Relaxed structures: Mg2TaN3

Films of Mg2TaN3 with (010) faces were cut to different thicknesses. Each has the bulk's composition, and bare surfaces. Indices refer to the conventional cell of the ordered crystal (C2/m). On the cubic axes of the simpler crystal in which Mg and Ta aren't told apart, (010) is of the type {110}. The in-plane lattice was held at the bulk's, and all atoms relaxed.

Mg2TaN3 (C2/m), relaxed in optPBE-vdW (VASP):
{"group": "C2/m", "cell": {"a": 5.386, "b": 9.316, "c": 5.386, "beta": 109.62}, "sites": [["Mg", "2a", 0, 0, 0], ["Mg", "2d", 0, 0.5, 0.5], ["Mg", "4g", 0, 0.3371, 0], ["N", "4i", 0.2321, 0, 0.7387], ["N", "8j", 0.2481, 0.1737, 0.266], ["Ta", "4h", 0, 0.168, 0.5]]}

The (010) surface of Mg2TaN3 (C2/m), 4.6 Å film, relaxed in r2SCAN (our DFT code):
12
Lattice="5.3513 -0.0015 0 -1.7968 5.0391 0 0 0 16.215" pbc="T T F"
N 3.382 1.387 6.453
N 0.172 3.651 6.453
Mg 0 0 6.57
Ta 1.777 2.519 6.683
Mg 2.676 -0.001 8.107
N 0.937 1.328 8.107
Mg -0.898 2.52 8.107
N 2.617 3.71 8.107
Ta 1.777 2.519 9.532
Mg 0 0 9.645
N 3.382 1.387 9.762
N 0.172 3.651 9.762

The (010) surface of Mg2TaN3 (C2/m), 4.6 Å film, relaxed in PBEsol (our DFT code):
12
Lattice="5.3411 0 0 -1.7921 5.0293 0 0 0 16.215" pbc="T T F"
N 3.381 1.382 6.444
N 0.168 3.647 6.444
Mg 0 0 6.548
Ta 1.775 2.515 6.682
Mg 2.671 0 8.107
N 0.941 1.333 8.107
Mg -0.896 2.515 8.107
N 2.608 3.696 8.107
Ta 1.775 2.515 9.533
Mg 0 0 9.667
N 3.381 1.382 9.771
N 0.168 3.647 9.771

The (010) surface of Mg2TaN3 (C2/m), 4.6 Å film, relaxed in optPBE-vdW (VASP):
12
Lattice="5.3859 -0.001 0 -1.808 5.0734 0 0 0 16.215" pbc="T T F"
N 3.414 1.39 6.442
N 0.164 3.682 6.442
Mg 0 0 6.537
Ta 1.789 2.536 6.664
Mg 2.693 0 8.107
N 0.943 1.337 8.107
Mg -0.904 2.537 8.107
N 2.635 3.736 8.107
Ta 1.789 2.536 9.551
Mg 0 0 9.678
N 3.414 1.39 9.773
N 0.164 3.682 9.773

The (010) surface of Mg2TaN3 (C2/m), 9.2 Å film, relaxed in r2SCAN (our DFT code):
24
Lattice="5.3513 -0.0015 0 -1.7968 5.0391 0 0 0 20.8324" pbc="T T F"
Mg 0 0 6.544
N 3.373 1.395 6.46
N 0.181 3.643 6.46
Ta 1.777 2.519 6.777
Mg 2.676 -0.001 7.868
Mg -0.898 2.52 7.907
N 0.914 1.312 8.087
N 2.641 3.725 8.087
Mg 0 0 9.579
N 3.47 1.276 9.744
N 0.085 3.761 9.744
Ta 1.777 2.519 9.78
Ta 2.676 -0.001 11.052
N 0.983 1.242 11.088
N 2.571 3.796 11.088
Mg -0.898 2.52 11.253
N 3.539 1.206 12.746
N 0.015 3.832 12.746
Mg 0 0 12.925
Mg 1.777 2.519 12.965
Ta 2.676 -0.001 14.055
Mg -0.898 2.52 14.288
N 1.08 1.123 14.372
N 2.475 3.914 14.372

The (010) surface of Mg2TaN3 (C2/m), 9.2 Å film, relaxed in PBEsol (our DFT code):
24
Lattice="5.3411 0 0 -1.7921 5.0293 0 0 0 20.8324" pbc="T T F"
Mg 0 0 6.53
N 3.37 1.392 6.462
N 0.179 3.637 6.462
Ta 1.775 2.515 6.787
Mg 2.671 0 7.888
Mg -0.896 2.515 7.934
N 0.916 1.313 8.102
N 2.633 3.716 8.102
Mg 0 0 9.584
N 3.467 1.275 9.738
N 0.082 3.754 9.738
Ta 1.775 2.515 9.778
Ta 2.671 0 11.054
N 0.978 1.239 11.094
N 2.571 3.79 11.094
Mg -0.896 2.515 11.249
N 3.529 1.201 12.731
N 0.02 3.828 12.731
Mg 0 0 12.899
Mg 1.775 2.515 12.944
Ta 2.671 0 14.045
Mg -0.896 2.515 14.302
N 1.075 1.123 14.371
N 2.474 3.907 14.371

The (010) surface of Mg2TaN3 (C2/m), 9.2 Å film, relaxed in optPBE-vdW (VASP):
24
Lattice="5.3857 -0.001 0 -1.808 5.0736 0 0 0 20.8324" pbc="T T F"
N 3.403 1.4 6.434
N 0.174 3.673 6.434
Mg 0 0 6.496
Ta 1.789 2.536 6.746
Mg 2.693 -0.001 7.858
Mg -0.904 2.537 7.903
N 0.918 1.318 8.074
N 2.66 3.755 8.074
Mg 0 0 9.572
N 3.5 1.285 9.731
N 0.077 3.788 9.731
Ta 1.789 2.536 9.774
Ta 2.693 -0.001 11.058
N 0.981 1.251 11.101
N 2.597 3.822 11.101
Mg -0.904 2.537 11.26
N 3.564 1.218 12.758
N 0.014 3.855 12.758
Mg 0 0 12.929
Mg 1.789 2.536 12.974
Ta 2.693 -0.001 14.086
Mg -0.904 2.537 14.337
N 1.078 1.136 14.398
N 2.499 3.936 14.398

The (010) surface of Mg2TaN3 (C2/m), 13.9 Å film, relaxed in r2SCAN (our DFT code):
36
Lattice="5.3513 -0.0015 0 -1.7968 5.0391 0 0 0 25.4497" pbc="T T F"
Mg 0 0 6.535
N 3.372 1.392 6.455
N 0.183 3.646 6.455
Ta 1.777 2.519 6.761
Mg 2.676 -0.001 7.897
Mg -0.898 2.52 7.911
N 0.916 1.319 8.085
N 2.638 3.719 8.085
Mg 0 0 9.57
N 3.451 1.274 9.734
Ta 1.777 2.519 9.745
N 0.103 3.763 9.734
Ta 2.676 -0.001 11.144
N 0.968 1.253 11.107
N 2.586 3.784 11.107
Mg -0.898 2.52 11.216
Mg 0 0 12.725
N 3.538 1.158 12.725
Mg 1.777 2.519 12.725
N 0.016 3.879 12.725
Mg -0.898 2.52 14.234
Ta 2.676 -0.001 14.306
N 0.968 1.253 14.343
N 2.586 3.784 14.343
N 3.451 1.274 15.716
Ta 1.777 2.519 15.705
N 0.103 3.763 15.716
Mg 0 0 15.88
N 0.916 1.319 17.365
N 2.638 3.719 17.365
Mg -0.898 2.52 17.539
Mg 2.676 -0.001 17.552
Ta 1.777 2.519 18.688
Mg 0 0 18.914
N 3.372 1.392 18.995
N 0.183 3.646 18.995

The (010) surface of Mg2TaN3 (C2/m), 13.9 Å film, relaxed in PBEsol (our DFT code):
36
Lattice="5.3411 0 0 -1.7921 5.0293 0 0 0 25.4497" pbc="T T F"
Mg 0 0 6.523
N 3.368 1.389 6.458
N 0.181 3.64 6.458
Ta 1.775 2.515 6.775
Mg 2.671 0 7.919
Mg -0.896 2.515 7.937
N 0.919 1.32 8.102
N 2.63 3.71 8.102
Mg 0 0 9.578
N 3.448 1.271 9.734
Ta 1.775 2.515 9.749
N 0.101 3.758 9.734
Ta 2.671 0 11.149
N 0.965 1.25 11.113
N 2.584 3.78 11.113
Mg -0.896 2.515 11.218
Mg 0 0 12.725
N 3.529 1.159 12.725
Mg 1.775 2.515 12.725
N 0.02 3.871 12.725
Mg -0.896 2.515 14.232
Ta 2.671 0 14.3
N 0.965 1.25 14.337
N 2.584 3.78 14.337
N 3.448 1.271 15.715
Ta 1.775 2.515 15.701
N 0.101 3.758 15.715
Mg 0 0 15.872
N 0.919 1.32 17.348
N 2.63 3.71 17.348
Mg 2.671 0 17.531
Mg -0.896 2.515 17.512
Ta 1.775 2.515 18.675
Mg 0 0 18.927
N 3.368 1.389 18.992
N 0.181 3.64 18.992

The (010) surface of Mg2TaN3 (C2/m), 13.9 Å film, relaxed in optPBE-vdW (VASP):
36
Lattice="5.3857 -0.001 0 -1.808 5.0736 0 0 0 25.4497" pbc="T T F"
N 3.402 1.397 6.411
N 0.176 3.676 6.411
Mg 0 0 6.469
Ta 1.789 2.536 6.714
Mg 2.693 -0.001 7.871
Mg -0.904 2.537 7.888
N 0.921 1.324 8.055
N 2.657 3.748 8.055
Mg 0 0 9.546
N 3.482 1.281 9.705
Ta 1.789 2.536 9.722
N 0.096 3.791 9.705
Ta 2.693 -0.001 11.133
N 0.968 1.262 11.101
N 2.61 3.811 11.101
Mg -0.904 2.537 11.205
Mg 0 0 12.725
N 3.563 1.174 12.725
Mg 1.789 2.536 12.725
N 0.015 3.899 12.725
Mg -0.904 2.537 14.244
Ta 2.693 -0.001 14.316
N 0.968 1.262 14.349
N 2.61 3.811 14.349
N 3.482 1.281 15.744
Ta 1.789 2.536 15.728
N 0.096 3.791 15.744
Mg 0 0 15.904
N 0.921 1.324 17.395
N 2.657 3.748 17.395
Mg 2.693 -0.001 17.579
Mg -0.904 2.537 17.561
Ta 1.789 2.536 18.736
Mg 0 0 18.981
N 3.402 1.397 19.038
N 0.176 3.676 19.038
